Relaxed structures from a DFT study of the reaction La-O + H2O → La-OH + H-O of one molecule with one La-O bond in amorphous La2Si2O7

They can include metastable forms, forms that only their symmetry keeps from distorting, and reference structures, such as a clean host or a free molecule. Many lattices were held, and may come from another functional. Learned potentials proposed many of the starting structures, and made any amorphous part.

A cell of the film after the gas was taken out (20 La, 70 O and 20 Si atoms), relaxed in r2SCAN+rVV10:
110
Lattice="11.8269 -0.1896 -0.4347 -0.1991 11.0832 0.3887 -0.4164 0.3654 11.9932" pbc="T T T"
La 5.794 4.318 0.102
O 10.486 5.827 0.471
O 3.476 3.754 0.725
O 0.657 4.037 0.775
O 4.763 6.597 0.979
La 11.515 1.149 1.26
La 7.746 10.003 1.28
Si 2.114 3.941 1.575
O 9.804 8.367 1.639
O 1.645 0.074 1.705
O 6.424 2.644 1.711
O 8.66 1.023 1.797
La 3.963 1.291 1.846
O 7.049 7.753 1.825
O 1.015 8.458 1.975
O 1.875 2.465 2.246
La 8.802 6.121 2.196
Si 5.767 6.884 2.253
Si 7.799 2.2 2.492
O 3.377 9.695 2.512
O 8.885 3.515 2.635
O 6.282 5.394 2.627
Si 1.724 9.717 2.725
O 5.863 10.282 2.68
O 2.093 5.021 2.782
O 10.922 10.39 3.021
Si 10.072 8.995 3.121
O 11.332 2.428 3.259
O 4.919 7.724 3.344
Si 4.716 9.342 3.345
O 10.79 5.122 3.385
Si 10.261 3.582 3.613
O 8.612 9.478 3.656
La 0.995 6.86 3.779
O 4.136 2.339 3.875
O 7.342 1.883 4.033
O 10.822 7.949 4.126
O 1.531 9.463 4.324
La 2.004 3.08 4.579
La 5.772 3.894 4.59
O 8.38 6.423 4.657
O 4.672 9.838 4.878
La 7.025 10.612 5.008
O 9.84 3.529 5.168
O 3.625 4.566 5.494
La 10.967 10.401 5.542
O 2.733 7.122 5.647
O 1.081 5.174 5.774
Si 7.485 6.844 5.95
La 10.407 5.698 5.978
O 6.049 6.066 5.966
Si 2.603 5.611 6.209
O 7.145 8.426 6.298
La 2.882 9.422 6.281
O 8.927 11.014 6.258
O 11.495 1.318 6.579
O 7.213 3.452 6.606
O 2.154 2.34 6.819
La 9.2 2.023 6.882
O 6.756 0.23 7.161
O 8.428 6.361 7.245
O 10.394 8.953 7.27
O 1.189 10.755 7.253
Si 1.187 1.189 7.461
O 3.84 11.107 7.608
Si 5.354 0.708 7.766
O 5.186 2.383 7.756
O 2.978 5.518 7.812
Si 6.484 3.388 8.023
O 10.254 4.067 7.953
La 5.076 6.875 7.973
O -0.123 6.938 8.213
La 8.269 9.511 8.242
Si 11.079 8.089 8.449
O 3.258 8.39 8.448
O 6.08 4.775 8.727
O 9.534 0.328 8.797
La 2.975 3.286 8.825
O 1.71 1.217 9.016
O 7.552 2.587 9.051
Si 11.263 3.764 9.181
O 6.872 7.753 9.295
O 5.181 0.408 9.39
O 0.983 4.386 9.515
La 8.405 5.683 9.538
O 9.85 7.77 9.509
O 11.207 2.202 9.628
La 1.781 6.779 9.663
O 0.428 8.993 9.768
La 2.654 10.247 9.846
Si 10.254 0.952 10.075
O 10.516 4.661 10.38
O 4.67 2.844 10.521
O 4.197 6.381 10.475
Si 7.726 2.439 10.714
Si 5.082 1.298 10.771
Si 6.891 8.068 10.918
O 9.157 1.753 11.047
O 7.969 9.238 11.179
O 6.655 1.312 11.285
O 7.552 3.916 11.27
O 2.754 8.433 11.33
O 5.394 8.674 11.278
Si 4.127 7.655 11.509
O 10.758 11.047 11.521
O 7.17 6.593 11.556
O 0.4 6.772 11.584
O 4.024 0.536 11.674
Si 11.232 5.438 11.656
La 10.853 8.616 11.66

A cell of the film with the gas or its products, at a minimum along the reaction's path (2 H, 20 La, 71 O and 20 Si atoms), relaxed in r2SCAN+rVV10:
113
Lattice="11.8269 -0.1896 -0.4347 -0.1991 11.0832 0.3887 -0.4164 0.3654 11.9932" pbc="T T T"
O 9.069 6.301 0.06
Si 0.131 5.1 0.291
La 0.3 8.695 0.298
H 10.022 6.083 0.424
O 1.014 3.763 0.635
O 3.758 3.576 0.868
O 4.678 6.556 1.046
O 11.137 5.505 1.107
La 7.862 9.999 1.149
La 11.585 1.096 1.245
O 10.157 8.496 1.468
Si 2.329 3.617 1.614
O 7.033 7.72 1.578
O 6.544 2.79 1.663
O 1.085 10.661 1.785
O 8.641 1.013 1.917
La 4.495 1.402 1.914
O 2.101 2.104 2.229
Si 5.768 6.958 2.213
O 1.484 8.274 2.443
Si 7.849 2.288 2.525
O 5.961 10.379 2.592
O 8.945 3.562 2.709
La 8.806 6.378 2.689
O 3.432 10.054 2.7
O 2.176 4.68 2.823
O 6.346 5.571 2.81
Si 1.809 9.794 2.93
Si 10.191 9.039 3.013
O 11.48 2.593 3.146
O 4.942 7.896 3.24
O 10.78 10.539 3.191
Si 4.82 9.504 3.347
O 8.594 9.118 3.382
Si 10.309 3.561 3.682
O 10.657 5.165 3.724
La 0.89 6.458 3.679
O 4.309 2.43 3.944
O 7.293 1.98 4.035
O 10.901 7.952 4.001
O 1.546 10.116 4.497
La 2.147 2.893 4.628
La 5.821 4.026 4.712
La 7.267 10.649 4.838
O 4.895 9.925 4.895
O 8.39 6.284 4.979
O 9.954 3.326 5.24
O 3.613 4.579 5.517
O 2.564 7.106 5.592
La 11.188 10.282 5.63
O 1.045 5.052 5.841
O 5.966 6.286 6.104
Si 7.442 6.972 6.12
O 7.349 8.589 6.112
O 9.079 11.012 6.144
La 10.38 5.515 6.201
Si 2.552 5.603 6.209
La 3.047 9.378 6.256
O 7.306 3.614 6.706
La 9.194 1.926 6.919
O 2.227 2.24 6.883
O 6.932 0.403 7.076
O -0.237 1.362 7.162
O 10.421 8.915 7.334
O 1.377 10.645 7.425
O 8.217 6.613 7.545
Si 1.293 1.085 7.584
O 4.038 10.995 7.602
Si 5.499 0.717 7.722
O 5.229 2.378 7.669
O 2.925 5.532 7.812
O 11.386 6.638 8.049
Si 6.49 3.394 8.062
O 10.15 4.02 8.177
La 5.058 6.791 8.227
La 8.248 9.559 8.188
O 3.147 8.323 8.455
Si 10.948 8.111 8.626
O 9.486 0.386 8.808
La 3.008 3.296 8.823
O 5.922 4.676 8.828
O 6.111 8.797 8.922
O 1.867 1.165 9.12
O 7.525 2.569 9.091
Si 11.256 3.731 9.339
O 5.319 0.475 9.367
O 0.952 4.353 9.501
La 1.649 6.765 9.582
O 11.251 2.161 9.749
La 8.537 5.746 9.675
O 9.739 7.949 9.706
O 0.41 8.955 9.826
La 2.889 10.195 9.808
Si 10.211 0.95 10.104
O 4.685 2.865 10.52
O 6.527 6.815 10.486
Si 6.352 8.442 10.495
O 10.608 4.633 10.618
O 3.819 6.356 10.633
Si 7.729 2.49 10.739
Si 5.12 1.323 10.76
O 7.57 9.315 11.047
O 9.145 1.786 11.09
O 7.583 3.992 11.253
O 4.925 8.777 11.252
O 6.661 1.393 11.363
O 2.442 8.494 11.534
O 10.64 10.998 11.525
O 4.092 0.533 11.662
O 0.546 6.681 11.682
Si 3.794 7.648 11.652
La 5.402 4.777 11.92
H 8.556 7.624 11.862

A cell of the film with the gas or its products, at a minimum along the reaction's path (2 H, 20 La, 71 O and 20 Si atoms), relaxed in r2SCAN+rVV10:
113
Lattice="11.8269 -0.1896 -0.4347 -0.1991 11.0832 0.3887 -0.4164 0.3654 11.9932" pbc="T T T"
O 4.703 0.096 -0.165
O 9.927 7.465 0.033
La 5.806 4.326 0.117
Si -0.044 5.05 0.28
La 0.321 8.849 0.378
O 0.93 3.729 0.513
O 3.651 3.43 0.813
O 4.675 6.549 1.028
O 10.947 5.193 1.163
O 9.912 9.816 1.242
La 7.516 10.103 1.172
La 11.343 0.97 1.309
Si 2.204 3.517 1.524
O 6.426 2.658 1.75
O 7.009 7.77 1.663
O 8.628 1.045 1.857
La 4.306 1.271 1.984
O 0.967 10.519 2.125
O 1.957 2.046 2.219
Si 5.758 6.927 2.218
La 8.91 6.22 2.3
O 1.676 8.119 2.292
Si 7.787 2.22 2.561
O 2.124 4.604 2.728
O 6.313 5.473 2.67
O 8.83 3.531 2.771
Si 9.986 9.342 2.81
O 5.749 10.381 2.837
O 10.661 7.859 2.889
Si 1.677 9.504 3.141
O 11.386 2.549 3.183
O 4.871 7.809 3.251
O 3.26 10.004 3.302
La 0.746 6.337 3.38
O 8.47 9.327 3.384
O 10.752 10.592 3.527
Si 4.751 9.371 3.619
Si 10.222 3.518 3.716
O 10.605 5.113 3.712
O 4.202 2.318 3.991
O 7.269 1.874 4.069
La 2.079 2.946 4.606
La 5.821 3.937 4.627
O 8.532 6.514 4.703
O 1.164 9.339 4.67
La 7.214 10.6 4.994
O 4.987 9.599 5.19
O 9.894 3.319 5.283
O 3.653 4.52 5.522
O 1.146 5.311 5.638
La 11.095 10.341 5.779
O 6.129 6.132 5.867
O 3.145 7.115 5.873
Si 7.566 6.903 5.95
La 10.399 5.578 6.107
Si 2.652 5.618 6.189
O 7.317 8.48 6.286
La 2.924 9.394 6.291
O 8.997 11.03 6.324
O 7.238 3.454 6.639
O 2.193 2.357 6.914
La 9.244 1.956 7.05
O -0.248 1.45 7.143
O 6.856 0.294 7.236
O 8.404 6.332 7.263
O 10.308 8.899 7.38
O 1.335 10.733 7.502
Si 1.277 1.198 7.61
O 3.953 11.033 7.632
Si 5.421 0.703 7.801
O 5.199 2.362 7.802
O 2.877 5.452 7.827
La 4.957 6.822 7.79
Si 6.479 3.385 8.036
O 10.105 4.259 8.07
O -0.189 6.939 8.27
La 8.182 9.495 8.329
O 3.162 8.375 8.487
Si 10.97 8.042 8.568
O 5.983 4.765 8.7
O 9.522 0.214 8.918
La 2.992 3.344 8.939
O 7.606 2.676 9.092
O 1.826 1.254 9.156
Si 11.165 3.87 9.232
O 6.635 7.765 9.165
O 11.023 2.266 9.314
O 5.219 0.394 9.429
O 0.891 4.424 9.523
La 8.298 5.651 9.498
O 9.707 7.647 9.536
La 1.662 6.75 9.692
La 2.766 10.207 9.789
O 0.324 8.949 9.884
Si 10.346 0.981 10.044
O 10.473 4.653 10.541
O 4.704 2.818 10.555
O 3.895 6.261 10.595
Si 7.834 2.482 10.747
Si 5.161 1.296 10.802
Si 6.577 8.044 10.787
O 11.381 0.212 10.967
O 9.263 1.761 11.076
H 9.661 7.53 11.071
O 7.586 9.274 11.061
O 5.073 8.604 11.158
O 6.749 1.361 11.257
O 7.614 3.936 11.34
O 6.918 6.572 11.391
O 2.525 8.432 11.451
Si 3.875 7.572 11.583
O 0.352 6.711 11.78
H 8.829 8.544 11.814

A cell of the film with the gas or its products, at a minimum along the reaction's path (2 H, 20 La, 71 O and 20 Si atoms), relaxed in r2SCAN+rVV10:
113
Lattice="11.8269 -0.1896 -0.4347 -0.1991 11.0832 0.3887 -0.4164 0.3654 11.9932" pbc="T T T"
O 1.609 4.338 0.237
Si 0.124 4.981 0.35
O 9.275 5.773 0.314
H 9.962 6.465 0.345
La 0.298 8.852 0.432
O 11.006 3.706 0.721
H 10.1 4.096 0.786
O 4.004 3.666 1.01
O 0.175 6.453 0.952
O 4.695 6.463 0.97
La 7.861 10.001 1.158
La 11.445 1.189 1.295
Si 2.49 3.826 1.527
O 6.949 7.765 1.525
O 10.198 8.391 1.566
O 6.597 2.804 1.655
La 4.512 1.468 1.843
O 1.083 10.861 1.801
O 8.671 1.007 1.916
O 1.999 2.342 2.013
Si 5.692 6.989 2.165
Si 7.864 2.272 2.537
La 8.686 6.4 2.624
O 1.458 8.539 2.628
O 5.956 10.409 2.624
O 8.955 3.539 2.714
O 2.234 4.797 2.797
O 3.414 10.249 2.788
O 6.295 5.665 2.87
Si 1.779 10.077 3.017
O 4.766 7.959 3.066
Si 10.186 8.995 3.096
O 10.74 10.512 3.183
O 11.452 2.512 3.314
Si 4.778 9.55 3.342
O 10.716 5.198 3.433
O 8.572 9.056 3.398
La 0.942 6.574 3.584
Si 10.33 3.62 3.662
O 4.266 2.439 3.885
O 7.295 1.968 4.042
O 10.942 8.02 4.173
La 2.102 2.914 4.542
O 1.54 10.525 4.558
La 5.786 4.033 4.675
O 4.893 9.81 4.924
La 7.241 10.616 4.875
O 8.435 6.326 4.999
O 9.944 3.554 5.231
O 3.6 4.576 5.542
O 2.599 7.148 5.503
La 11.161 10.392 5.637
O 9.264 0.036 5.727
O 1.029 5.132 5.747
Si 2.536 5.655 6.146
La 10.44 5.682 6.128
O 6.003 6.332 6.104
Si 7.494 6.99 6.164
O 7.434 8.614 6.177
La 2.962 9.411 6.24
O 7.232 3.626 6.664
La 9.189 2.039 6.847
O 2.269 2.195 6.779
O 6.903 0.355 7.063
O -0.221 1.468 7.157
O 10.425 9.107 7.448
O 1.323 10.644 7.502
Si 1.303 1.129 7.571
O 5.204 2.305 7.598
O 8.247 6.605 7.592
O 4.014 10.909 7.611
Si 5.469 0.654 7.711
O 2.876 5.64 7.754
Si 6.424 3.368 8.015
O 11.42 6.795 7.995
O 10.135 4.087 8.143
La 5.038 6.798 8.183
La 8.237 9.657 8.262
O 3.031 8.294 8.467
La 3.114 3.34 8.656
Si 10.968 8.225 8.673
O 9.575 0.539 8.752
O 5.713 4.594 8.762
O 6.085 8.769 8.891
O 7.45 2.531 9.031
O 1.902 1.23 9.094
Si 11.331 3.831 9.202
O 1.003 4.317 9.172
O 5.28 0.442 9.352
La 1.61 6.698 9.569
La 8.638 5.885 9.808
O 9.765 8.023 9.761
La 2.793 10.168 9.801
O 11.226 2.365 9.9
O 0.435 8.957 9.943
Si 10.232 1.065 10.099
O 11.016 5.065 10.34
O 4.585 2.817 10.526
O 3.809 6.258 10.548
O 6.553 6.854 10.535
Si 6.287 8.474 10.485
Si 5.056 1.283 10.741
Si 7.675 2.462 10.673
O 7.41 9.489 10.995
O 9.068 1.755 11.069
O 7.603 3.981 11.147
O 4.789 8.722 11.162
O 6.594 1.412 11.351
O 10.645 11.085 11.507
O 4.058 0.454 11.646
Si 3.749 7.526 11.594
O 2.304 8.209 11.56
La 5.467 4.766 11.827

A cell of the film after the reaction (2 H, 20 La, 71 O and 20 Si atoms), relaxed in r2SCAN+rVV10:
113
Lattice="11.8269 -0.1896 -0.4347 -0.1991 11.0832 0.3887 -0.4164 0.3654 11.9932" pbc="T T T"
O 1.591 4.321 0.246
O 9.261 5.795 0.298
H 9.85 6.571 0.303
Si 0.113 4.982 0.361
La 0.312 8.843 0.438
O 10.997 3.701 0.727
H 10.086 4.068 0.801
O 4 3.659 1.001
O 0.191 6.448 0.971
O 4.707 6.454 0.97
La 7.863 9.996 1.159
La 11.454 1.181 1.291
Si 2.489 3.816 1.527
O 6.957 7.76 1.53
O 10.191 8.387 1.557
O 6.598 2.804 1.664
La 4.513 1.463 1.843
O 1.091 10.857 1.803
O 8.665 0.998 1.931
O 2.005 2.33 2.017
Si 5.699 6.984 2.167
Si 7.864 2.269 2.546
La 8.696 6.39 2.629
O 1.458 8.539 2.645
O 5.957 10.406 2.623
O 8.961 3.535 2.713
O 2.24 4.785 2.8
O 3.417 10.246 2.796
O 6.301 5.661 2.875
Si 1.781 10.078 3.025
O 4.768 7.954 3.06
Si 10.188 8.989 3.09
O 10.75 10.503 3.175
O 11.456 2.502 3.314
Si 4.782 9.544 3.344
O 10.722 5.188 3.438
O 8.576 9.056 3.399
La 0.948 6.563 3.583
Si 10.335 3.61 3.665
O 4.271 2.432 3.885
O 7.3 1.972 4.053
O 10.94 8.009 4.162
La 2.107 2.902 4.543
O 1.543 10.536 4.564
La 5.788 4.029 4.679
O 4.9 9.799 4.926
La 7.246 10.614 4.872
O 8.44 6.316 5.004
O 9.948 3.543 5.234
O 3.602 4.564 5.547
O 2.608 7.139 5.508
La 11.161 10.385 5.637
O 1.03 5.129 5.753
La 10.445 5.672 6.131
O 6.005 6.327 6.104
O 9.069 11.112 6.117
Si 2.539 5.646 6.15
Si 7.496 6.985 6.165
O 7.44 8.609 6.172
La 2.965 9.403 6.24
O 7.233 3.618 6.674
O 2.27 2.183 6.781
La 9.19 2.032 6.852
O 6.907 0.348 7.067
O -0.22 1.457 7.157
O 10.43 9.096 7.45
O 1.325 10.633 7.503
Si 1.304 1.118 7.572
O 5.204 2.295 7.605
O 8.242 6.602 7.596
O 4.017 10.9 7.614
Si 5.473 0.644 7.716
O 2.878 5.629 7.758
Si 6.424 3.357 8.023
O 11.416 6.783 8.004
O 10.134 4.082 8.15
La 5.042 6.789 8.186
La 8.24 9.648 8.261
O 3.032 8.284 8.469
La 3.112 3.33 8.659
Si 10.967 8.216 8.678
O 9.582 0.528 8.754
O 5.714 4.584 8.771
O 6.084 8.768 8.888
O 7.449 2.519 9.04
O 1.9 1.22 9.095
Si 11.328 3.828 9.213
O 1.001 4.309 9.183
O 5.284 0.432 9.356
La 1.612 6.69 9.571
La 8.638 5.873 9.804
O 9.762 8.018 9.764
La 2.795 10.159 9.802
O 11.216 2.364 9.914
O 0.436 8.945 9.95
Si 10.234 1.053 10.103
O 11.011 5.065 10.349
O 4.585 2.809 10.526
O 6.548 6.848 10.525
Si 6.288 8.469 10.481
O 3.81 6.251 10.551
Si 5.052 1.274 10.743
Si 7.676 2.448 10.681
O 7.413 9.479 10.994
O 9.062 1.723 11.078
O 7.616 3.969 11.154
O 4.791 8.717 11.163
O 6.588 1.407 11.362
O 10.66 11.076 11.505
O 4.051 0.446 11.645
Si 3.753 7.519 11.596
O 2.308 8.203 11.566
La 5.471 4.759 11.827

A cell of the film after the gas was taken out (20 La, 70 O and 20 Si atoms), relaxed in r2SCAN+rVV10:
110
Lattice="11.8269 -0.1896 -0.4347 -0.1991 11.0832 0.3887 -0.4164 0.3654 11.9932" pbc="T T T"
La 5.821 4.331 0.141
O 10.513 5.84 0.51
O 3.505 3.763 0.762
O 0.687 4.053 0.811
O 4.789 6.612 1.023
La 11.548 1.155 1.3
La 7.779 10.014 1.316
Si 2.142 3.952 1.612
O 1.682 0.081 1.747
O 6.451 2.654 1.748
O 9.831 8.381 1.679
O 8.69 1.036 1.833
La 3.99 1.302 1.886
O 7.079 7.764 1.863
O 1.042 8.461 1.988
La 8.83 6.13 2.231
O 1.901 2.476 2.283
Si 5.798 6.897 2.294
Si 7.826 2.21 2.528
O 3.417 9.685 2.497
O 8.911 3.527 2.673
O 6.31 5.405 2.666
Si 1.767 9.711 2.737
O 5.897 10.293 2.708
O 2.125 5.031 2.819
O 10.96 10.397 3.062
Si 10.104 9.005 3.161
O 11.357 2.438 3.297
O 10.817 5.133 3.421
O 4.958 7.74 3.39
Si 4.741 9.356 3.364
Si 10.287 3.593 3.651
O 8.649 9.496 3.704
La 1.03 6.873 3.815
O 4.158 2.346 3.919
O 7.367 1.891 4.069
O 10.855 7.957 4.164
O 1.59 9.437 4.333
La 2.028 3.095 4.617
La 5.795 3.901 4.628
O 8.402 6.442 4.691
O 4.674 9.879 4.888
La 7.042 10.623 5.044
O 9.865 3.544 5.207
O 3.651 4.575 5.535
La 10.977 10.422 5.579
O 2.773 7.133 5.698
O 1.109 5.192 5.809
La 10.431 5.718 6.01
O 6.073 6.072 6.001
Si 7.504 6.857 5.983
Si 2.631 5.621 6.251
O 7.152 8.437 6.333
La 2.907 9.437 6.313
O 8.94 11.03 6.3
O 11.511 1.332 6.621
O 7.233 3.46 6.644
La 9.222 2.039 6.923
O 2.168 2.364 6.861
O 6.769 0.237 7.196
O 8.45 6.38 7.278
O 10.413 8.969 7.305
O 1.209 10.779 7.259
Si 1.207 1.203 7.493
O 3.853 11.123 7.653
Si 5.371 0.72 7.806
O 5.206 2.395 7.797
O 3.003 5.524 7.854
O 10.272 4.092 7.991
La 5.098 6.886 8.008
Si 6.504 3.399 8.061
O -0.096 6.957 8.243
La 8.287 9.522 8.279
Si 11.102 8.105 8.481
O 3.283 8.405 8.487
O 9.55 0.334 8.838
O 6.106 4.789 8.763
La 2.993 3.295 8.871
O 1.73 1.219 9.048
O 7.575 2.6 9.09
Si 11.281 3.78 9.216
O 6.893 7.763 9.333
O 5.206 0.419 9.431
O 9.874 7.781 9.541
O 11.223 2.213 9.648
O 1.002 4.4 9.553
La 8.429 5.695 9.57
La 1.806 6.794 9.697
O 0.451 9.01 9.801
La 2.682 10.258 9.892
Si 10.277 0.964 10.111
O 10.535 4.667 10.421
O 4.22 6.391 10.517
O 4.7 2.86 10.557
Si 5.109 1.314 10.81
Si 7.752 2.452 10.753
Si 6.915 8.078 10.956
O 9.183 1.767 11.085
O 7.994 9.246 11.215
O 6.682 1.325 11.324
O 7.578 3.929 11.308
O 5.418 8.684 11.317
O 2.777 8.442 11.371
O 7.194 6.603 11.594
O 0.419 6.784 11.611
Si 4.151 7.665 11.551
O 10.787 11.064 11.557
O 4.047 0.558 11.712
Si 11.257 5.449 11.691
La 10.872 8.627 11.692

A cell of the film with the gas or its products, at a minimum along the reaction's path (2 H, 20 La, 71 O and 20 Si atoms), relaxed in r2SCAN+rVV10:
113
Lattice="11.6534 -0.298 -0.0912 -0.302 11.5676 0.1782 -0.0929 0.1776 11.7196" pbc="T T T"
O 10.576 2.708 0.033
O 0.882 4.817 0.131
O 1.034 7.395 0.106
Si 2.992 10.877 0.166
La 6.422 5.515 0.259
O 4.765 3.402 0.373
O 1.394 2.261 0.51
La 8.206 1.987 0.791
Si 0.333 3.421 0.825
La 9.249 8.781 0.912
H 0.47 8.541 1.071
H 0.626 10.113 1.09
O 9.747 11.277 1.147
O 10.642 6.045 1.254
O 5.337 7.992 1.393
La 3.031 7.353 1.576
O 0.181 9.354 1.581
O 3.625 11.009 1.637
O 6.052 1.375 1.741
Si 5.362 2.825 1.748
O 6.625 3.837 2.039
O 7.311 6.545 2.273
O 0.194 3.78 2.43
O 7.508 9.187 2.41
O 3.791 5.457 2.471
Si 9.945 -0.004 2.576
Si 6.459 7.937 2.572
O 9.158 3.092 2.821
O 8.432 0.469 2.863
Si 10.828 6.374 2.857
O 10.985 1.206 2.965
O 4.356 2.908 3.047
O 10.008 7.752 3.062
Si 3.083 10.637 3.122
O 2.771 9.043 3.211
Si 10.665 2.809 3.283
O 1.618 11.355 3.274
O 0.75 6.918 3.352
O 10.12 10.3 3.607
Si 4.04 4.441 3.685
La 7.782 4.788 3.822
O 10.28 5.232 3.848
La 6.427 0.705 4.107
La 0.475 9.379 4.107
O 6.076 7.972 4.16
O 4.048 11.192 4.272
La 1.816 1.66 4.446
O 2.688 4.08 4.553
O 5.249 4.892 4.663
La 8.501 8.934 4.683
O 11.183 2.864 4.829
La 0.784 5.235 5.239
O 7.103 2.536 5.518
O 8.122 6.693 5.631
O 8.07 11.124 5.74
O 10.562 8.524 5.809
O 3.466 1.664 5.922
O 0.936 11.002 5.943
O 8.721 4.308 6.218
La 5.67 7.019 6.315
O 5.681 11.127 6.446
O 3.337 6.131 6.49
O 1.179 7.616 6.471
La 9.6 1.452 6.61
O 10.633 6.051 6.611
Si 8.989 5.848 6.703
O 3.621 8.699 6.718
Si 7.335 3.508 6.815
O 0.67 1.58 6.897
La 3.969 3.701 6.92
Si 11.268 7.562 6.854
La 3.457 11.082 6.949
Si 7.104 10.647 6.986
O 6.213 4.603 7.138
Si 2.702 7.464 7.127
O 1.525 4.001 7.246
O 7.3 9.056 7.247
Si 0.288 11.484 7.369
O 10.391 11.068 7.692
O 7.991 2.718 8.039
Si 0.656 2.862 7.971
O 10.748 2.952 8.037
O 7.928 0.003 8.066
O 8.591 6.128 8.225
O 11.156 8.035 8.351
O 1.341 10.974 8.497
O 4.383 1.982 8.739
O 5.174 7.217 8.807
O 2.548 7.31 8.786
O 4.662 10.845 9.126
O 3.704 4.895 9.184
La 8.896 8.389 9.21
O 1.144 2.305 9.402
Si 3.881 6.467 9.471
Si 4.962 0.754 9.601
La 9.328 4.119 9.636
Si 7.843 0.217 9.699
La 0.986 9.196 10.039
O 6.476 1 10.199
O 9.04 1.156 10.224
O 10.561 6.066 10.369
O 7.521 10.277 10.478
La 2.983 3.151 10.626
La 5.486 8.94 10.614
O 10.45 9.518 10.646
La 11.313 0.588 10.797
O 3.909 0.725 10.89
O 4.044 6.768 11.063
O 7.591 7.659 11.061
O 7.753 4.093 11.223
O 3.239 9.565 11.32
Si -0.145 6.36 11.733
O 1.29 11.159 11.71

A cell of the film with the gas or its products, at a minimum along the reaction's path (2 H, 20 La, 71 O and 20 Si atoms), relaxed in r2SCAN+rVV10:
113
Lattice="11.6534 -0.298 -0.0912 -0.302 11.5676 0.1782 -0.0929 0.1776 11.7196" pbc="T T T"
O 10.573 2.66 0.09
O 0.947 4.689 0.113
La 6.501 5.558 0.14
O 4.708 3.525 0.32
O 1.402 2.163 0.575
La 8.128 2 0.77
Si 0.348 3.341 0.853
La 9.406 8.75 0.947
H 0.601 9.983 1.163
O 9.571 11.308 1.154
O 10.923 6.065 1.321
La 3.175 7.473 1.307
O 5.47 7.98 1.259
O 3.648 10.622 1.596
O 5.898 1.465 1.728
Si 5.269 2.943 1.712
O 0.045 9.367 1.678
O 6.556 3.915 2.026
O 7.447 6.558 2.153
O 7.587 9.191 2.393
O 0.23 3.724 2.454
Si 6.56 7.928 2.466
Si 9.772 0.049 2.574
O 3.557 5.637 2.552
O 9.141 3.171 2.794
O 8.283 0.584 2.856
Si 10.887 6.372 2.912
O 10.872 1.211 2.955
O 4.199 3.059 2.961
Si 3.116 10.418 3.126
O 10.034 7.706 3.154
Si 10.636 2.839 3.276
O 2.595 8.86 3.26
O 1.784 11.355 3.262
H 1.57 7.49 3.439
O 0.796 6.9 3.632
O 9.926 10.357 3.621
Si 3.899 4.558 3.682
La 7.762 4.84 3.784
O 10.388 5.187 3.86
O 6.109 7.883 4.035
La 0.306 9.594 4.047
La 6.283 0.784 4.104
O 4.194 10.841 4.225
La 1.849 1.719 4.317
O 2.606 4.115 4.613
O 5.159 4.948 4.629
La 8.403 8.956 4.715
O 11.148 2.821 4.833
O 7.091 2.604 5.476
La 0.705 5.139 5.518
O 3.6 1.628 5.692
O 8.061 6.74 5.676
O 7.982 11.172 5.68
O 10.519 8.639 5.838
O 0.905 11.122 5.847
O 8.71 4.369 6.178
La 5.575 7.005 6.204
La 9.588 1.49 6.525
O 3.247 6.117 6.469
O 1.138 7.665 6.511
O 5.631 11.31 6.493
O 10.576 6.148 6.587
Si 8.943 5.893 6.733
O 3.613 8.683 6.681
Si 7.339 3.555 6.782
O 0.798 1.617 6.936
La 3.993 3.661 6.881
Si 11.229 7.649 6.853
La 3.416 11.057 6.886
Si 7.046 10.745 6.961
O 6.188 4.625 7.093
Si 2.668 7.472 7.121
O 7.198 9.149 7.228
Si 0.295 11.526 7.317
O 1.624 3.985 7.426
O 10.388 11.149 7.595
O 10.773 3.058 7.871
O 7.959 0.086 8.008
O 8.006 2.769 7.998
Si 0.653 2.853 8.028
O 8.597 6.117 8.271
O 11.098 8.054 8.37
O 1.33 10.897 8.395
O 4.254 1.957 8.733
O 5.181 7.183 8.673
O 2.567 7.297 8.775
O 4.654 10.875 9.07
O 3.736 4.862 9.163
La 8.862 8.481 9.165
Si 3.917 6.439 9.395
O 0.971 2.301 9.503
Si 7.842 0.3 9.637
Si 4.937 0.765 9.578
La 9.4 4.079 9.643
O 6.464 1.087 10.106
La 0.945 9.18 10.072
O 9.039 1.222 10.191
La 5.534 8.952 10.419
O 7.486 10.35 10.383
O 10.596 5.984 10.453
La 2.924 3.143 10.614
O 10.413 9.605 10.625
La 11.28 0.511 10.909
O 3.985 0.693 10.949
O 7.609 7.677 10.933
O 4.172 6.767 10.972
O 3.284 9.528 11.136
O 7.776 4.077 11.192
O 1.166 7.411 11.62
O 1.347 11.116 11.644
Si 0.01 6.295 11.72
Si 2.941 10.969 11.827
